Relaxed crystal structures

CsCuTeS3 (P213), relaxed in r2SCAN+rVV10:
{"group": "P2_13", "cell": {"a": 9.011}, "sites": [["Cs", "4a", 0.0831, 0.0831, 0.0831], ["Cu", "4a", 0.4659, 0.4659, 0.4659], ["Te", "4a", 0.8258, 0.8258, 0.8258], ["S", "12b", 0.5912, 0.2755, 0.5535]]}

KCuTeO5 (P21/m), relaxed in r2SCAN+rVV10:
{"group": "P2_1/m", "cell": {"a": 5.549, "b": 7.462, "c": 5.817, "beta": 94.61}, "sites": [["Te", "2a", 0, 0, 0], ["Cu", "2b", 0.5, 0, 0], ["K", "2e", 0.4426, 0.25, 0.4814], ["O", "2e", 0.045, 0.25, 0.0908], ["O", "4f", 0.2798, 0.9546, 0.2083], ["O", "4f", 0.755, 0.9786, 0.2148]]}

KBaCuTeO6 (Imm2), relaxed in r2SCAN+rVV10:
{"group": "Imm2", "cell": {"a": 5.502, "b": 5.595, "c": 10.285}, "sites": [["Te", "2a", 0, 0, 0], ["Cu", "2b", 0, 0.5, 0.5118], ["Ba", "2b", 0, 0.5, 0.2065], ["K", "2b", 0, 0.5, 0.8083], ["O", "2a", 0, 0, 0.1855], ["O", "2a", 0, 0, 0.8156], ["O", "8e", 0.2655, 0.2304, 0.0031]]}
